Relaxed surfaces of Al7Ga2Mn8Sn (Cmcm)

Miller indices refer to the conventional cell with roughly a = 3.9 Å, b = 70.8 Å, c = 3.9 Å. A slab's termination, or an adsorbate's site, needn't be the most stable one. Unless it was free, the lattice is the bulk crystal's, which may come from another functional.

A (191) slab (56 Al, 16 Ga, 64 Mn and 8 Sn atoms), relaxed in r2SCAN with the first 54 atoms held:
144
Lattice="5.5218 0 0 1.3599 37.6907 0 0 0 24.7065" pbc="T T F"
Mn 3.416 22.154 10.458
Mn 6.177 22.154 10.457
Mn 0.659 14.447 10.691
Mn 3.42 14.448 10.691
Al 2.028 35.422 10.703
Al 4.789 35.42 10.703
Sn 3.425 6.399 10.805
Al 2.033 27.706 10.934
Al 4.794 27.706 10.934
Al 2.037 19.996 11.166
Al 4.798 19.996 11.166
Sn 4.808 3.612 11.295
Al 2.042 12.28 11.397
Al 4.803 12.281 11.397
Mn 3.411 33.254 11.409
Mn 6.172 33.254 11.409
Mn 3.416 25.548 11.642
Mn 6.177 25.547 11.642
Ga 0.668 1.15 11.897
Ga 3.429 1.167 11.903
Mn 0.659 17.834 11.873
Mn 3.42 17.837 11.875
Mn 0.664 10.099 12.097
Mn 3.425 10.115 12.103
Al 2.033 31.113 12.123
Al 4.794 31.113 12.123
Al 2.037 23.396 12.353
Al 4.798 23.396 12.353
Al 2.042 15.679 12.583
Al 4.803 15.679 12.583
Mn 3.411 36.677 12.604
Mn 6.172 36.692 12.609
Ga 2.047 7.934 12.804
Ga 4.808 7.951 12.809
Mn 3.416 28.954 12.832
Mn 6.177 28.958 12.833
Mn 3.42 21.244 13.064
Mn 6.181 21.244 13.064
Mn 0.664 13.538 13.298
Mn 3.425 13.537 13.298
Al 2.033 34.51 13.309
Al 4.794 34.511 13.31
Sn 0.668 5.488 13.412
Al 2.037 26.796 13.54
Al 4.798 26.796 13.54
Al 2.042 19.086 13.773
Al 4.803 19.086 13.773
Sn 2.051 2.702 13.901
Al 2.047 11.371 14.004
Al 4.808 11.37 14.003
Mn 3.416 32.344 14.015
Mn 6.177 32.344 14.015
Mn 3.42 24.637 14.249
Mn 6.181 24.638 14.249
Al 2.036 25.262 7.173
Mn 4.766 0.736 7.385
Mn 2.03 0.757 7.39
Al 2.039 17.548 7.383
Al 4.801 17.549 7.384
Ga 2.115 9.8 7.611
Ga 4.761 9.873 7.593
Mn 3.41 30.834 7.61
Mn 6.172 30.829 7.61
Mn 3.384 23.075 7.819
Mn 6.21 23.075 7.82
Mn 0.661 15.363 8.046
Mn 3.421 15.363 8.045
Al 2.01 36.302 8.055
Al 4.768 36.294 8.053
Sn 0.701 7.362 8.165
Al 2.031 28.605 8.187
Al 4.792 28.632 8.22
Al 2.037 20.873 8.431
Al 4.798 20.875 8.448
Al 2.042 13.178 8.703
Al 4.804 13.174 8.701
Mn 3.398 34.118 8.673
Mn 6.161 34.122 8.678
Mn 3.4 26.5 9.001
Mn 6.187 26.499 9
Ga 3.401 2.143 9.146
Sn 1.756 4.5 9.128
Ga 0.602 2.01 9.171
Mn 3.418 18.772 9.23
Mn 6.181 18.774 9.229
Mn 0.669 11.045 9.446
Mn 3.42 11.062 9.48
Al 2.026 32.019 9.529
Al 4.79 32.019 9.526
Al 4.796 24.343 9.705
Al 2.035 24.342 9.758
Al 2.039 16.615 9.967
Al 4.801 16.616 9.97
Mn 3.404 37.615 10.057
Mn 6.147 37.589 10.061
Ga 2.039 8.858 10.165
Ga 4.807 8.855 10.154
Mn 3.411 29.847 10.245
Mn 6.172 29.847 10.246
Ga 3.437 0.243 14.541
Mn 0.664 16.945 14.46
Mn 3.424 16.944 14.461
Ga 0.67 0.245 14.552
Mn 0.689 9.203 14.646
Mn 3.432 9.176 14.649
Al 2.035 30.175 14.736
Al 4.797 30.177 14.739
Al 4.801 22.45 14.948
Al 2.04 22.448 15.001
Al 2.046 14.773 15.181
Al 4.81 14.773 15.177
Mn 3.416 35.729 15.226
Mn 6.167 35.746 15.261
Ga 4.874 7.091 15.536
Mn 3.418 28.019 15.476
Mn 6.177 28.017 15.478
Sn 3.72 4.6 15.578
Ga 2.074 6.958 15.56
Mn 3.436 20.292 15.706
Mn 6.17 20.293 15.707
Mn 0.675 12.67 16.028
Mn 3.438 12.674 16.034
Al 2.032 33.617 16.005
Al 4.794 33.613 16.004
Al 2.038 25.916 16.259
Al 4.799 25.918 16.275
Sn 4.775 1.739 16.541
Al 2.044 18.159 16.486
Al 4.805 18.187 16.519
Al 2.068 10.497 16.654
Al 4.825 10.49 16.651
Mn 3.415 31.429 16.661
Mn 6.175 31.428 16.66
Mn 3.452 23.717 16.887
Mn 6.147 23.716 16.886
Mn 0.664 15.962 17.096
Mn 3.425 15.958 17.097
Ga 2.074 36.917 17.114
Ga 4.72 36.992 17.096
Mn 3.446 8.344 17.316
Mn 0.71 8.365 17.322
Al 2.035 29.242 17.322
Al 4.796 29.243 17.324
Al 4.8 21.529 17.533

A (131) slab (56 Al, 16 Ga, 64 Mn and 8 Sn atoms, net moment 0.2 μB), relaxed in r2SCAN with the first 55 atoms held:
144
Lattice="5.5218 0 0 -1.3873 35.8243 0 0 0 25.123" pbc="T T F"
Mn 0.687 8.976 10.63
Mn 3.448 8.977 10.63
Al -0.696 21.649 10.715
Al 2.065 21.649 10.715
Sn 0.682 34.678 10.842
Mn 0.687 12.539 11.045
Mn 3.448 12.543 11.045
Al -0.696 25.233 11.132
Al 2.065 25.233 11.132
Ga 2.07 3.418 11.373
Ga 4.83 3.4 11.371
Mn 0.687 16.127 11.462
Mn 3.448 16.127 11.462
Al -0.696 28.808 11.548
Al 2.065 28.809 11.548
Al 2.07 7.015 11.791
Al 4.83 7.017 11.792
Mn 0.687 19.697 11.878
Mn 3.448 19.697 11.878
Ga -0.696 32.424 11.969
Ga 2.065 32.406 11.967
Al 2.07 10.591 12.208
Al 4.83 10.591 12.208
Mn 0.687 23.282 12.295
Mn 3.448 23.285 12.295
Sn 3.452 1.146 12.498
Al 2.07 14.176 12.625
Al 4.83 14.175 12.625
Mn 0.687 26.848 12.71
Mn 3.448 26.848 12.71
Mn 0.691 5.04 12.951
Mn 3.452 5.056 12.953
Al 2.07 17.753 13.041
Al 4.83 17.752 13.041
Mn 3.448 30.449 13.129
Mn 0.687 30.465 13.131
Mn 0.691 8.658 13.372
Mn 3.452 8.657 13.372
Al -0.691 21.33 13.457
Al 2.07 21.33 13.457
Sn 3.448 34.359 13.584
Mn 0.691 12.223 13.787
Mn 3.452 12.22 13.787
Al -0.691 24.914 13.875
Al 2.07 24.914 13.875
Ga 2.074 3.081 14.113
Ga 4.835 3.099 14.115
Mn 0.691 15.808 14.205
Mn 3.452 15.808 14.205
Al -0.691 28.49 14.291
Al 2.07 28.489 14.291
Al 2.074 6.697 14.534
Al 4.835 6.696 14.534
Mn 0.691 19.378 14.62
Mn 3.452 19.378 14.62
Al 2.067 14.845 7.11
Al 4.828 14.845 7.11
Mn 0.681 27.51 7.227
Mn 3.443 27.502 7.225
Mn 0.685 5.712 7.449
Mn 3.442 5.701 7.454
Al -0.695 18.398 7.534
Al 2.067 18.398 7.534
Mn 0.675 30.997 7.595
Mn 3.442 31.024 7.597
Mn 0.685 9.325 7.827
Mn 3.448 9.327 7.823
Al -0.696 22.032 7.988
Al 2.066 22.031 7.988
Mn 0.687 12.818 8.165
Mn 3.447 12.819 8.167
Al -0.696 25.495 8.287
Al 2.063 25.498 8.287
Ga 2.105 3.788 8.511
Ga 4.78 3.811 8.523
Sn 3.399 34.945 8.484
Mn 0.686 16.46 8.64
Mn 3.448 16.46 8.641
Al -0.703 29.119 8.825
Al 2.063 29.121 8.825
Al 2.068 7.362 9.01
Al 4.822 7.359 9.011
Mn 3.447 20.048 9.033
Mn 0.685 20.05 9.032
Ga 2.03 32.644 9.101
Ga -0.674 32.694 9.06
Al 2.067 10.916 9.449
Al 4.828 10.918 9.45
Mn 0.685 23.623 9.518
Mn 3.445 23.626 9.514
Sn 0.671 1.623 9.584
Al 2.067 14.494 9.837
Al 4.828 14.494 9.837
Mn 0.683 27.149 9.999
Mn 3.443 27.15 10
Mn 0.68 5.388 10.252
Mn 3.437 5.394 10.273
Al -0.694 18.085 10.262
Al 2.067 18.086 10.262
Mn 0.67 30.788 10.427
Mn 3.442 30.781 10.425
Ga -0.687 32.076 14.742
Ga 2.062 32.11 14.768
Al 2.074 10.293 14.983
Al 4.838 10.293 14.983
Mn 0.689 22.977 15.032
Mn 3.451 22.975 15.031
Sn 0.482 0.738 15.372
Al 2.074 13.842 15.393
Al 4.833 13.842 15.393
Mn 0.69 26.512 15.454
Mn 3.45 26.509 15.454
Mn 0.729 4.729 15.731
Mn 3.469 4.723 15.696
Al 2.072 17.409 15.854
Al 4.832 17.409 15.855
Mn 0.69 30.081 15.94
Mn 3.459 30.074 15.919
Mn 0.701 8.338 16.138
Mn 3.462 8.347 16.138
Al -0.69 20.993 16.243
Al 2.071 20.994 16.243
Sn 0.72 33.994 16.484
Mn 0.696 11.93 16.67
Mn 3.457 11.926 16.666
Al -0.69 24.699 16.73
Al 2.07 24.697 16.729
Ga 2.09 2.78 16.829
Mn 0.692 15.44 17.014
Mn 3.453 15.439 17.014
Al -0.69 28.085 17.024
Al 2.073 28.093 17.027
Ga 4.919 3.127 17.167
Al 2.097 6.392 17.251
Al 4.844 6.385 17.266
Mn 0.691 19.056 17.424
Mn 3.452 19.057 17.424
Ga -0.746 31.734 17.443
Sn 3.723 0.677 17.55
Ga 2.12 31.636 17.487
Al 2.077 9.888 17.709
Al 4.842 9.888 17.71
Mn 0.69 22.682 17.78
Mn 3.451 22.681 17.779

A (131) slab (56 Al, 16 Ga, 64 Mn and 8 Sn atoms, net moment 1 μB), relaxed in r2SCAN with the first 53 atoms held:
144
Lattice="5.5218 0 0 -1.3873 35.8243 0 0 0 25.008" pbc="T T F"
Sn 0.673 35.316 10.515
Mn 0.678 13.178 10.718
Mn 3.439 13.181 10.718
Al -0.705 25.872 10.806
Al 2.056 25.871 10.806
Ga 4.821 4.039 11.044
Ga 2.06 4.056 11.046
Mn 0.678 16.766 11.136
Mn 3.439 16.765 11.136
Al -0.705 29.446 11.222
Al 2.056 29.447 11.222
Al 2.06 7.654 11.465
Al 4.821 7.655 11.465
Mn 0.678 20.336 11.551
Mn 3.439 20.335 11.551
Ga 2.056 33.044 11.64
Ga -0.705 33.062 11.642
Al 2.06 11.23 11.881
Al 4.821 11.229 11.881
Mn 0.678 23.92 11.968
Mn 3.439 23.923 11.969
Sn 3.443 1.785 12.172
Al 2.06 14.814 12.298
Al 4.821 14.814 12.298
Mn 0.678 27.486 12.383
Mn 3.439 27.486 12.383
Mn 0.682 5.679 12.625
Mn 3.443 5.695 12.627
Al -0.701 18.391 12.714
Al 2.06 18.391 12.715
Mn 0.678 31.103 12.804
Mn 3.439 31.087 12.802
Mn 0.682 9.296 13.046
Mn 3.443 9.296 13.046
Al -0.701 21.968 13.131
Al 2.06 21.968 13.131
Sn 3.439 34.997 13.257
Mn 0.682 12.862 13.461
Mn 3.443 12.858 13.46
Al -0.701 25.552 13.548
Al 2.06 25.552 13.548
Ga 2.065 3.72 13.787
Ga 4.826 3.737 13.789
Mn 0.682 16.446 13.878
Mn 3.443 16.447 13.878
Al -0.701 29.128 13.964
Al 2.06 29.127 13.964
Al 2.065 7.336 14.207
Al 4.826 7.334 14.207
Mn 0.682 20.016 14.293
Mn 3.443 20.017 14.293
Ga -0.701 32.725 14.383
Ga 2.06 32.743 14.385
Mn 0.672 6.348 7.132
Mn 3.428 6.336 7.138
Al -0.703 19.072 7.196
Al 2.058 19.072 7.196
Mn 0.683 31.634 7.341
Mn 3.441 31.665 7.353
Mn 0.674 9.919 7.506
Mn 3.437 9.922 7.501
Al -0.703 22.619 7.63
Al 2.058 22.617 7.63
Mn 0.678 13.551 7.908
Mn 3.438 13.551 7.907
Sn 3.458 35.543 8.034
Al -0.705 26.237 8.079
Al 2.059 26.237 8.078
Ga 2.092 4.414 8.191
Ga 4.766 4.441 8.201
Mn 0.677 17.037 8.248
Mn 3.439 17.039 8.249
Al -0.702 29.684 8.417
Al 2.06 29.687 8.417
Al 2.057 7.987 8.708
Al 4.81 7.984 8.708
Mn 0.678 20.677 8.734
Mn 3.439 20.675 8.735
Ga -0.662 33.347 8.791
Ga 2.032 33.336 8.823
Al 2.057 11.583 9.073
Al 4.819 11.585 9.074
Mn 0.678 24.266 9.138
Mn 3.437 24.265 9.135
Sn 0.649 2.247 9.254
Al 2.058 15.136 9.537
Al 4.819 15.136 9.537
Mn 0.678 27.808 9.62
Mn 3.438 27.812 9.621
Mn 0.67 6.022 9.934
Al -0.702 18.71 9.922
Al 2.058 18.711 9.922
Mn 3.426 6.03 9.953
Mn 0.67 31.42 10.111
Mn 3.439 31.413 10.117
Mn 0.677 9.642 10.309
Mn 3.439 9.642 10.307
Al -0.703 22.299 10.358
Al 2.058 22.299 10.358
Al 2.065 10.923 14.641
Al 4.828 10.923 14.64
Mn 0.681 23.591 14.713
Mn 3.441 23.588 14.713
Sn 0.459 1.383 15.058
Al 2.064 14.485 15.086
Al 4.824 14.485 15.086
Mn 0.682 27.162 15.102
Mn 3.441 27.161 15.102
Mn 0.717 5.367 15.406
Mn 3.457 5.365 15.367
Al -0.698 18.064 15.482
Al 2.063 18.065 15.482
Mn 3.453 30.736 15.568
Mn 0.684 30.75 15.578
Mn 0.691 8.985 15.831
Mn 3.452 8.992 15.831
Al -0.698 21.63 15.944
Al 2.062 21.63 15.943
Sn 0.724 34.659 16.111
Mn 0.685 12.511 16.277
Mn 3.447 12.509 16.28
Al -0.699 25.219 16.322
Al 2.062 25.217 16.322
Ga 2.082 3.416 16.501
Ga 4.901 3.761 16.833
Mn 0.684 16.156 16.759
Mn 3.445 16.159 16.761
Al -0.695 28.852 16.801
Al 2.064 28.859 16.805
Al 2.086 7.03 16.927
Al 4.833 7.023 16.942
Mn 0.682 19.655 17.102
Mn 3.443 19.655 17.102
Ga 2.116 32.32 17.108
Ga -0.748 32.406 17.074
Sn 3.713 1.319 17.255
Al 2.068 10.562 17.375
Al 4.83 10.562 17.375
Mn 0.681 23.294 17.522
Mn 3.443 23.292 17.52
Al 2.065 14.12 17.815
Al 4.826 14.121 17.815
Mn 0.684 26.881 17.875
Mn 3.444 26.88 17.876

A (131) slab (56 Al, 16 Ga, 64 Mn and 8 Sn atoms), relaxed in r2SCAN with the first 52 atoms held:
144
Lattice="5.5218 0 0 -1.3873 35.8243 0 0 0 25.0064" pbc="T T F"
Sn 0.687 1.466 10.589
Al 2.065 14.495 10.716
Al 4.826 14.495 10.716
Mn 0.682 27.167 10.801
Mn 3.443 27.167 10.801
Mn 0.687 5.375 11.044
Mn 3.448 5.359 11.042
Al -0.696 18.072 11.132
Al 2.065 18.072 11.132
Mn 0.682 30.768 11.22
Mn 3.443 30.784 11.222
Mn 0.687 8.976 11.463
Mn 3.448 8.977 11.463
Al -0.696 21.649 11.548
Al 2.065 21.649 11.548
Sn 0.682 34.678 11.675
Mn 0.687 12.539 11.878
Mn 3.448 12.543 11.878
Al -0.696 25.233 11.965
Al 2.065 25.233 11.965
Ga 2.07 3.418 12.206
Ga 4.83 3.4 12.204
Mn 0.687 16.127 12.296
Mn 3.448 16.127 12.295
Al -0.696 28.808 12.381
Al 2.065 28.809 12.382
Al 2.07 7.015 12.625
Al 4.83 7.017 12.625
Mn 0.687 19.697 12.711
Mn 3.448 19.697 12.711
Ga -0.696 32.424 12.802
Ga 2.065 32.406 12.8
Al 2.07 10.591 13.041
Al 4.83 10.591 13.041
Mn 0.687 23.282 13.128
Mn 3.448 23.285 13.129
Sn 3.452 1.146 13.332
Al 2.07 14.176 13.458
Al 4.83 14.175 13.458
Mn 0.687 26.848 13.543
Mn 3.448 26.848 13.543
Mn 0.691 5.04 13.785
Mn 3.452 5.056 13.787
Al 2.07 17.753 13.874
Al 4.83 17.752 13.874
Mn 3.448 30.449 13.962
Mn 0.687 30.465 13.964
Mn 0.691 8.658 14.206
Mn 3.452 8.657 14.206
Al -0.691 21.33 14.291
Al 2.07 21.33 14.291
Sn 3.448 34.359 14.417
Al 2.065 7.694 7.15
Al 4.825 7.694 7.151
Mn 0.684 20.339 7.222
Mn 3.445 20.34 7.223
Ga 1.989 32.905 7.236
Ga -0.66 32.971 7.276
Al 2.064 11.226 7.549
Al 4.828 11.226 7.549
Mn 0.683 23.973 7.563
Mn 3.444 23.969 7.567
Al 2.066 14.853 7.982
Al 4.826 14.853 7.983
Mn 0.679 27.514 7.969
Mn 3.44 27.499 7.969
Sn 3.422 1.781 8.151
Mn 0.683 5.701 8.205
Mn 3.445 5.672 8.19
Al -0.696 18.323 8.276
Al 2.064 18.323 8.276
Mn 0.664 30.945 8.349
Mn 3.424 30.965 8.339
Mn 0.685 9.339 8.693
Mn 3.447 9.344 8.691
Al -0.697 22.025 8.759
Al 2.064 22.025 8.759
Sn 3.366 34.883 8.774
Mn 0.685 12.891 9.04
Mn 3.446 12.887 9.043
Al -0.698 25.572 9.175
Al 2.061 25.572 9.176
Ga 2.032 3.782 9.389
Ga 4.855 3.759 9.365
Mn 0.685 16.452 9.507
Mn 3.445 16.452 9.508
Al -0.711 29.089 9.617
Al 2.063 29.087 9.618
Al 2.071 7.355 9.859
Al 4.823 7.355 9.861
Mn 0.684 20.031 9.974
Mn 3.445 20.03 9.974
Ga -0.707 32.693 10.002
Ga 2.038 32.709 9.991
Al 2.067 10.943 10.281
Al 4.827 10.942 10.282
Mn 0.683 23.619 10.386
Mn 3.445 23.619 10.388
Mn 0.69 12.205 14.618
Mn 3.451 12.205 14.621
Al -0.693 24.882 14.724
Al 2.068 24.882 14.725
Ga 2.096 3.115 15.016
Ga 4.842 3.131 15.005
Mn 0.689 15.795 15.032
Mn 3.45 15.793 15.032
Al -0.689 28.469 15.145
Al 2.064 28.47 15.147
Al 2.071 6.737 15.389
Al 4.846 6.735 15.389
Mn 0.689 19.373 15.498
Mn 3.45 19.372 15.499
Ga 2.103 32.043 15.617
Ga -0.72 32.065 15.641
Al 2.073 10.252 15.831
Al 4.832 10.252 15.831
Mn 0.688 22.938 15.964
Mn 3.45 22.933 15.967
Sn 0.769 0.942 16.233
Al 2.071 13.799 16.248
Al 4.831 13.799 16.247
Mn 0.688 26.48 16.315
Mn 3.449 26.485 16.313
Mn 0.71 4.859 16.668
Mn 3.47 4.879 16.657
Al 2.07 17.501 16.73
Al 4.83 17.501 16.73
Mn 3.452 30.123 16.801
Mn 0.689 30.152 16.816
Sn 0.712 34.043 16.855
Mn 0.695 8.325 17.037
Mn 3.456 8.311 17.038
Al -0.691 20.971 17.024
Al 2.069 20.972 17.024
Mn 0.691 11.855 17.44
Mn 3.452 11.851 17.443
Al -0.694 24.598 17.457
Al 2.07 24.598 17.457
Ga 4.794 2.853 17.73
Ga 2.145 2.919 17.77
Mn 0.69 15.485 17.783
Mn 3.451 15.485 17.784
Al -0.691 28.13 17.855
Al 2.069 28.13 17.856

A (111) slab (56 Al, 16 Ga, 64 Mn and 8 Sn atoms, net moment 0.5 μB), relaxed in r2SCAN with the first 55 atoms held:
144
Lattice="5.5218 0 0 1.3782 35.6109 0 0 0 25.1763" pbc="T T F"
Mn 3.448 30.471 10.598
Mn 6.209 30.487 10.598
Sn 3.448 34.404 10.75
Ga 2.07 3.385 10.929
Ga 4.83 3.367 10.928
Al 2.07 7.004 11.069
Al 4.83 7.005 11.069
Al 2.07 10.601 11.208
Al 4.83 10.601 11.208
Al 2.07 14.207 11.348
Al 4.83 14.207 11.348
Al 2.07 17.806 11.488
Al 4.83 17.805 11.488
Al 2.07 21.404 11.628
Al 4.83 21.404 11.628
Al 2.07 25.01 11.767
Al 4.83 25.01 11.767
Al 2.07 28.606 11.907
Al 4.83 28.607 11.907
Ga 2.07 32.244 12.048
Ga 4.83 32.226 12.047
Sn 3.452 1.207 12.225
Mn 0.691 5.124 12.377
Mn 3.452 5.14 12.378
Mn 0.691 8.763 12.519
Mn 3.452 8.763 12.519
Mn 3.452 12.347 12.658
Mn 0.691 12.35 12.658
Mn 0.691 15.956 12.798
Mn 3.452 15.957 12.798
Mn 3.452 19.548 12.937
Mn 6.213 19.547 12.937
Mn 3.452 23.154 13.077
Mn 6.213 23.157 13.077
Mn 3.452 26.741 13.216
Mn 6.213 26.741 13.216
Mn 3.452 30.38 13.357
Mn 6.213 30.364 13.357
Sn 6.213 34.297 13.509
Ga 2.074 3.26 13.687
Ga 4.835 3.278 13.687
Al 2.074 6.898 13.828
Al 4.835 6.897 13.828
Al 2.074 10.494 13.967
Al 4.835 10.494 13.967
Al 2.074 14.1 14.107
Al 4.835 14.1 14.107
Al 2.074 17.698 14.247
Al 4.835 17.699 14.247
Al 2.074 21.297 14.386
Al 4.835 21.297 14.386
Al 2.074 24.903 14.526
Al 4.835 24.903 14.526
Al 2.074 28.5 14.666
Al 4.835 28.499 14.666
Mn 0.689 12.532 7.14
Mn 3.449 12.533 7.14
Mn 0.689 16.17 7.207
Mn 3.449 16.17 7.207
Mn 3.45 19.774 7.346
Mn 6.211 19.775 7.347
Mn 3.45 23.39 7.484
Mn 6.21 23.388 7.485
Mn 3.448 26.978 7.626
Mn 6.209 26.971 7.625
Mn 3.435 30.427 7.767
Mn 6.205 30.454 7.763
Ga 4.769 3.634 8.15
Ga 2.126 3.573 8.163
Al 2.065 7.184 8.317
Al 4.826 7.179 8.316
Al 2.068 10.599 8.342
Al 4.83 10.602 8.344
Al 2.069 14.329 8.542
Al 4.83 14.329 8.542
Sn 6.141 34.491 8.466
Al 2.069 17.919 8.658
Al 4.83 17.918 8.658
Al 2.069 21.528 8.807
Al 4.83 21.528 8.806
Al 2.07 25.125 8.954
Al 4.828 25.127 8.953
Ga 4.782 32.202 9.121
Ga 2.089 32.255 9.084
Al 2.063 28.667 9.156
Al 4.83 28.669 9.154
Sn 0.675 1.419 9.322
Mn 0.684 5.281 9.568
Mn 3.437 5.299 9.589
Mn 0.687 8.885 9.753
Mn 3.449 8.888 9.753
Mn 0.689 12.446 9.906
Mn 3.449 12.447 9.906
Mn 0.689 16.07 10.03
Mn 3.45 16.069 10.029
Mn 3.45 19.656 10.166
Mn 6.211 19.656 10.166
Mn 3.45 23.273 10.31
Mn 6.21 23.273 10.311
Mn 3.449 26.823 10.475
Mn 6.209 26.821 10.475
Ga 2.076 32.11 14.843
Ga 4.837 32.144 14.865
Mn 0.711 5.01 15.097
Mn 3.458 5.022 15.105
Sn 0.671 1.104 15.191
Mn 0.696 8.677 15.24
Mn 3.458 8.675 15.241
Mn 0.694 12.232 15.456
Mn 3.456 12.228 15.462
Mn 0.694 15.826 15.64
Mn 3.455 15.826 15.639
Mn 3.454 19.441 15.773
Mn 6.216 19.441 15.774
Mn 3.455 23.06 15.909
Mn 6.216 23.058 15.913
Mn 3.457 26.62 16.006
Mn 6.216 26.619 16.004
Mn 3.459 30.224 16.174
Mn 6.227 30.209 16.155
Sn 3.469 34.085 16.462
Ga 4.868 3.353 16.635
Al 2.081 6.811 16.553
Al 4.84 6.807 16.554
Ga 2.064 3.283 16.669
Al 2.075 10.446 16.825
Al 4.838 10.444 16.825
Al 2.075 13.944 16.853
Al 4.835 13.944 16.853
Al 2.074 17.587 17.003
Al 4.835 17.587 17.003
Al 2.075 21.2 17.142
Al 4.835 21.2 17.142
Sn 3.528 1.029 17.325
Al 2.074 24.82 17.28
Al 4.837 24.818 17.28
Al 2.079 28.344 17.425
Al 4.838 28.35 17.427
Ga 2.018 31.925 17.602
Ga 4.891 31.851 17.629
Mn 0.709 5.092 17.986
Mn 3.457 5.068 17.992
Mn 0.698 8.521 18.038
Mn 3.458 8.528 18.04

A (111) slab (56 Al, 16 Ga, 64 Mn and 8 Sn atoms, net moment 0.3 μB), relaxed in r2SCAN with the first 55 atoms held:
144
Lattice="5.5218 0 0 1.3782 35.6109 0 0 0 25.1749" pbc="T T F"
Al 2.07 25.01 10.597
Al 4.83 25.01 10.597
Al 2.07 28.606 10.737
Al 4.83 28.607 10.737
Ga 2.07 32.244 10.878
Ga 4.83 32.226 10.877
Sn 3.452 1.207 11.055
Mn 0.691 5.124 11.207
Mn 3.452 5.14 11.208
Mn 0.691 8.763 11.349
Mn 3.452 8.763 11.349
Mn 3.452 12.347 11.488
Mn 0.691 12.35 11.488
Mn 0.691 15.956 11.628
Mn 3.452 15.957 11.628
Mn 3.452 19.548 11.767
Mn 6.213 19.547 11.767
Mn 3.452 23.154 11.907
Mn 6.213 23.157 11.907
Mn 3.452 26.741 12.046
Mn 6.213 26.741 12.046
Mn 3.452 30.38 12.187
Mn 6.213 30.364 12.187
Sn 6.213 34.297 12.339
Ga 2.074 3.26 12.517
Ga 4.835 3.278 12.517
Al 2.074 6.898 12.658
Al 4.835 6.897 12.658
Al 2.074 10.494 12.797
Al 4.835 10.494 12.797
Al 2.074 14.1 12.937
Al 4.835 14.1 12.937
Al 2.074 17.698 13.077
Al 4.835 17.699 13.077
Al 2.074 21.297 13.216
Al 4.835 21.297 13.216
Al 2.074 24.903 13.356
Al 4.835 24.903 13.356
Al 2.074 28.5 13.496
Al 4.835 28.499 13.496
Ga 2.074 32.119 13.636
Ga 4.835 32.137 13.637
Sn 0.696 1.1 13.814
Mn 0.696 5.033 13.967
Mn 3.457 5.017 13.966
Mn 0.696 8.656 14.107
Mn 3.457 8.656 14.107
Mn 0.696 12.24 14.246
Mn 3.457 12.243 14.247
Mn 0.696 15.849 14.386
Mn 3.457 15.849 14.386
Mn 3.457 19.44 14.526
Mn 6.218 19.441 14.526
Mn 6.218 23.047 14.666
Mn 3.457 23.05 14.666
Al 2.068 7.155 7.147
Al 4.832 7.156 7.147
Al 2.073 10.683 7.267
Al 4.83 10.683 7.267
Al 2.071 14.303 7.395
Al 4.833 14.302 7.394
Al 2.071 17.912 7.532
Al 4.832 17.912 7.532
Al 2.071 21.538 7.679
Al 4.831 21.538 7.679
Al 2.068 25.153 7.838
Al 4.83 25.155 7.839
Al 2.066 28.683 7.977
Al 4.823 28.678 7.978
Ga 2.007 32.234 8.101
Ga 4.887 32.313 8.137
Mn 0.689 5.221 8.338
Mn 3.449 5.255 8.352
Sn 0.663 1.361 8.594
Mn 0.691 8.913 8.561
Mn 3.451 8.907 8.563
Mn 0.691 12.444 8.625
Mn 3.452 12.448 8.621
Mn 0.691 16.053 8.769
Mn 3.452 16.054 8.769
Mn 3.452 19.67 8.905
Mn 6.212 19.67 8.905
Mn 3.45 23.294 9.063
Mn 6.211 23.292 9.059
Mn 3.447 26.84 9.257
Mn 6.21 26.838 9.257
Mn 6.196 30.441 9.39
Mn 3.444 30.463 9.377
Sn 3.419 34.353 9.445
Ga 2.1 3.414 9.664
Ga 4.793 3.433 9.681
Al 2.066 7.021 9.878
Al 4.837 7.021 9.876
Al 2.072 10.626 10.022
Al 4.833 10.626 10.022
Al 2.072 14.196 10.143
Al 4.832 14.196 10.143
Al 2.072 17.808 10.277
Al 4.833 17.808 10.277
Al 2.071 21.416 10.422
Al 4.832 21.415 10.423
Mn 3.455 26.608 14.782
Mn 6.218 26.61 14.782
Mn 3.466 30.289 14.914
Mn 6.211 30.266 14.917
Ga 2.085 3.208 15.33
Ga 4.863 3.188 15.341
Sn 3.379 34.168 15.314
Al 2.091 6.83 15.433
Al 4.836 6.831 15.432
Al 2.076 10.378 15.603
Al 4.84 10.378 15.603
Al 2.076 13.976 15.757
Al 4.838 13.977 15.757
Al 2.076 17.588 15.898
Al 4.837 17.588 15.898
Al 2.076 21.199 16.033
Al 4.837 21.198 16.032
Al 2.076 24.798 16.166
Al 4.836 24.798 16.166
Al 2.077 28.358 16.228
Al 4.836 28.352 16.226
Ga 2.09 31.826 16.572
Ga 4.821 31.907 16.607
Sn 3.523 1.133 16.741
Mn 0.715 5.079 16.84
Mn 3.477 5.053 16.842
Mn 0.7 8.528 16.95
Mn 3.46 8.544 16.949
Mn 0.696 12.11 17.079
Mn 3.457 12.112 17.077
Mn 0.696 15.731 17.208
Mn 3.457 15.73 17.208
Mn 3.457 19.34 17.347
Mn 6.217 19.34 17.347
Mn 6.218 22.949 17.493
Mn 3.456 22.952 17.495
Sn 6.281 34.087 17.495
Mn 6.217 26.546 17.627
Mn 3.455 26.551 17.623
Mn 3.465 29.981 17.766
Mn 6.209 29.993 17.774
Ga 2.038 3.157 18.082
Ga 4.913 3.22 18.111
